Relaxed structures: Ba3Nb2O7

In Ba3Nb2O7, one Nb atom in 4 was replaced by Fe, Sb or Ta. All runs used one cell of 24 atoms, in which the atoms and the lattice relaxed.

Ba3Nb2O7 (I4/mmm), relaxed in r2SCAN:
{"group": "I4/mmm", "cell": {"a": 4.095, "c": 21.635}, "sites": [["Ba", "2a", 0, 0, 0], ["Ba", "4e", 0, 0, 0.1855], ["Nb", "4e", 0, 0, 0.4049], ["O", "2b", 0, 0, 0.5], ["O", "4e", 0, 0, 0.3094], ["O", "8g", 0, 0.5, 0.095]]}

Ba3Nb2O7 (I4/mmm), relaxed in PBEsol:
{"group": "I4/mmm", "cell": {"a": 4.068, "c": 21.428}, "sites": [["Ba", "2a", 0, 0, 0], ["Ba", "4e", 0, 0, 0.1855], ["Nb", "4e", 0, 0, 0.4046], ["O", "2b", 0, 0, 0.5], ["O", "4e", 0, 0, 0.3086], ["O", "8g", 0, 0.5, 0.0952]]}

Ba3Nb2O7 (I4/mmm), relaxed in HSE06:
{"group": "I4/mmm", "cell": {"a": 4.076, "c": 21.563}, "sites": [["Ba", "2a", 0, 0, 0], ["Ba", "4e", 0, 0, 0.1854], ["Nb", "4e", 0, 0, 0.4051], ["O", "2b", 0, 0, 0.5], ["O", "4e", 0, 0, 0.3098], ["O", "8g", 0, 0.5, 0.0949]]}

Fe substituting for Nb in Ba3Nb2O7 (I4/mmm), 1 in 4, spin-polarized, relaxed in r2SCAN:
24
Lattice="-4.0804 4.0804 0 -4.0993 -4.0993 0 2.0496 2.0496 10.8321" pbc="T T T"
O -2.05 -2.05 0.112
O -2.04 2.04 0.058
Nb -2.05 -2.05 2.038
O -4.102 -2.048 2.076
O -6.129 -0.021 2.076
O -2.051 0.002 2.076
O -4.078 2.03 2.076
Nb -2.04 2.04 2.072
Ba -4.09 -0.009 4.014
O -2.05 -2.05 4.076
Ba 0 0 4.064
O -2.04 2.04 4.063
O 0 0 6.585
O -4.09 -0.009 6.727
Ba -2.05 -2.05 6.864
Ba -2.04 2.04 6.889
Nb -4.09 -0.009 8.723
Fe 0 0 8.731
O -2.109 -0.011 8.798
O -4.091 1.971 8.798
O 0.011 2.109 8.798
O -1.971 4.091 8.798
Ba -2.05 -2.05 10.749
Ba -2.04 2.04 10.731

Fe substituting for Nb in Ba3Nb2O7 (I4/mmm), 1 in 4, spin-polarized, relaxed in PBEsol:
24
Lattice="-4.0626 4.0626 0 -4.0637 -4.0637 0 2.0318 2.0318 10.6957" pbc="T T T"
O -2.031 2.031 0.047
O -2.032 -2.032 0.085
Nb -2.032 -2.032 2.016
O -4.069 -2.027 2.053
O -6.089 -0.007 2.053
O -2.037 0.006 2.053
O -4.057 2.026 2.053
Nb -2.031 2.031 2.052
O -2.032 -2.032 4.047
Ba -4.063 -0.001 3.964
Ba 0 0 4.011
O -2.031 2.031 4.042
O 0 0 6.523
O -4.063 -0.001 6.615
Ba -2.032 -2.032 6.795
Ba -2.031 2.031 6.805
Nb -4.063 -0.001 8.611
Fe 0 0 8.606
O -2.084 0 8.682
O -4.063 1.979 8.682
O 0 2.084 8.682
O -1.979 4.063 8.682
Ba -2.032 -2.032 10.596
Ba -2.031 2.031 10.592

Fe substituting for Nb in Ba3Nb2O7 (I4/mmm), 1 in 4, spin-polarized, relaxed in HSE06:
24
Lattice="-4.0793 4.0793 0 -4.1076 -4.1076 0 2.0538 2.0538 10.8004" pbc="T T T"
O -2.054 -2.054 0.149
O -2.04 2.04 0.077
Nb -2.054 -2.054 2.044
O -4.109 -2.052 2.079
O -6.132 -0.03 2.079
O -2.055 0.001 2.079
O -4.078 2.024 2.079
Nb -2.04 2.04 2.071
Ba -4.093 -0.014 3.961
Ba 0 0 4.023
O -2.04 2.04 4.034
O -2.054 -2.054 4.056
O 0 0 6.53
O -4.093 -0.014 6.721
Ba -2.054 -2.054 6.838
Ba -2.04 2.04 6.869
Nb -4.093 -0.014 8.679
Fe 0 0 8.68
O -2.139 -0.017 8.777
O -4.096 1.941 8.777
O 0.017 2.139 8.777
O -1.941 4.096 8.777
Ba -2.054 -2.054 10.736
Ba -2.04 2.04 10.714

Sb substituting for Nb in Ba3Nb2O7 (I4/mmm), 1 in 4, relaxed in r2SCAN:
24
Lattice="-4.2026 4.1853 0.0114 -4.1714 -4.154 -0.0012 2.0724 2.0935 10.9648" pbc="T T T"
O -6.325 -1.993 0.033
Ba -4.199 0.005 0.101
Ba 0.008 0.018 0.087
O -6.18 2.002 0.22
O -4.173 -2.051 2.109
O -2.089 0.009 2.1
Nb -2.105 2.098 2.141
O -6.283 0.011 2.197
Nb -6.282 2.115 2.161
O -4.176 2.093 2.192
Ba -4.195 0.018 4.034
Ba -4.193 4.192 4.017
O -2.088 -2.058 4.187
O -2.049 2.039 4.152
O -4.021 4.063 6.637
O -4.288 0.113 6.845
Ba -6.264 2.124 6.844
Ba -2.129 2.061 6.838
Sb -4.13 4.153 8.786
O -2.404 -0.364 8.88
Nb -4.242 0.031 8.876
O -3.938 2.106 8.888
O -0.618 2.397 8.915
O -2.143 4.619 8.909

Sb substituting for Nb in Ba3Nb2O7 (I4/mmm), 1 in 4, relaxed in PBEsol:
24
Lattice="-4.1445 4.1381 0.0089 -4.1271 -4.1207 0.0005 2.0514 2.0713 10.9008" pbc="T T T"
O -2.11 2.115 0.034
Ba -4.157 0.013 0.094
Ba 0.005 0.011 0.088
O -6.14 2.002 0.181
Nb -2.066 -2.051 2.141
O -4.133 -2.032 2.104
O -2.071 0.007 2.098
Nb -2.078 2.075 2.123
O -6.211 0.011 2.166
O -4.135 2.066 2.161
Ba -4.145 0.013 4.016
Ba -4.143 4.146 3.995
O -2.037 2.033 4.138
O -2.07 -2.045 4.17
O -3.996 4.023 6.548
O -4.201 0.073 6.801
Ba -6.189 2.087 6.808
Ba -2.113 2.07 6.793
Nb -4.177 0.019 8.825
Sb -4.114 4.131 8.754
O -2.319 -0.405 8.859
O -3.849 2.038 8.851
O -0.586 2.316 8.865
O -2.062 4.58 8.871

Sb substituting for Nb in Ba3Nb2O7 (I4/mmm), 1 in 4, relaxed in HSE06:
24
Lattice="-4.2485 4.2206 0.0212 -4.1939 -4.1659 -0.0028 2.0726 2.1147 10.8203" pbc="T T T"
O -6.38 -1.961 0.06
Ba -4.243 0.018 0.147
Ba 0.016 0.02 0.128
O -6.22 2.007 0.24
O -4.216 -2.044 2.071
O -2.106 0.038 2.055
Nb -6.334 2.148 2.146
Nb -2.131 2.114 2.127
O -6.333 0.006 2.196
O -4.191 2.115 2.186
Ba -4.232 0.027 3.913
Ba -4.24 4.237 3.918
O -2.104 -2.048 4.116
O -2.05 2.037 4.083
O -4.011 4.067 6.555
O -4.374 0.176 6.769
Ba -6.302 2.148 6.758
Ba -2.172 2.076 6.761
O -2.484 -0.329 8.749
Sb -4.156 4.178 8.669
Nb -4.299 0.049 8.75
O -3.998 2.151 8.785
O -0.663 2.465 8.816
O -2.201 4.669 8.819

Ta substituting for Nb in Ba3Nb2O7 (I4/mmm), 1 in 4, relaxed in r2SCAN:
24
Lattice="-4.094 4.094 0 -4.094 -4.094 0 2.047 2.047 10.8214" pbc="T T T"
Ba -4.094 0 0.018
Ba 0 0 0.017
O -4.091 -2.048 2.053
Nb -2.047 -2.047 2.067
O -6.142 0.003 2.053
O -2.046 -0.003 2.053
O -4.097 2.048 2.053
Nb -2.047 2.047 2.054
Ba -4.094 0 4.011
Ba 0 0 4.006
O -2.047 -2.047 4.138
O -2.047 2.047 4.141
O -4.094 0 6.705
O 0 0 6.728
Ba -2.047 -2.047 6.796
Ba -2.047 2.047 6.793
Nb -4.094 0 8.768
O -2.024 0 8.762
Ta 0 0 8.761
O 0 2.024 8.762
O -4.094 2.069 8.762
O -2.069 4.094 8.762
O -4.094 0 10.805
O 0 0 10.787

Ta substituting for Nb in Ba3Nb2O7 (I4/mmm), 1 in 4, relaxed in PBEsol:
24
Lattice="-4.0682 4.0682 0 -4.0682 -4.0682 0 2.0341 2.0341 10.7183" pbc="T T T"
Ba -4.068 0 0.017
Ba 0 0 0.016
O -4.066 -2.035 2.04
O -6.103 0.002 2.04
O -2.033 -0.002 2.04
O -4.07 2.035 2.04
Nb -2.034 2.034 2.042
Nb -2.034 -2.034 2.053
Ba -4.068 0 3.973
Ba 0 0 3.968
O -2.034 -2.034 4.114
O -2.034 2.034 4.115
O -4.068 0 6.622
O 0 0 6.639
Ba -2.034 -2.034 6.733
Ba -2.034 2.034 6.73
Nb -4.068 0 8.676
O -2.018 0 8.674
Ta 0 0 8.67
O 0 2.018 8.674
O -4.068 2.05 8.674
O -2.05 4.068 8.674
O -4.068 0 10.706
O 0 0 10.693

Ta substituting for Nb in Ba3Nb2O7 (I4/mmm), 1 in 4, relaxed in HSE06:
24
Lattice="-4.0771 4.0771 0 -4.0772 -4.0772 0 2.0386 2.0386 10.7891" pbc="T T T"
Ba -4.077 0 0.022
Ba 0 0 0.021
O -4.074 -2.039 2.046
O -6.117 0.003 2.046
O -2.038 -0.003 2.046
O -4.08 2.039 2.046
Nb -2.039 2.039 2.043
Nb -2.039 -2.039 2.057
Ba -4.077 0 3.994
Ba 0 0 3.986
O -2.039 -2.039 4.123
O -2.039 2.039 4.126
O -4.077 0 6.696
O 0 0 6.712
Ba -2.039 -2.039 6.776
Ba -2.039 2.039 6.772
Nb -4.077 0 8.747
O -2.02 0 8.737
Ta 0 0 8.738
O 0 2.02 8.737
O -4.077 2.057 8.737
O -2.057 4.077 8.737
O -4.077 0 10.768
O 0 0 10.756
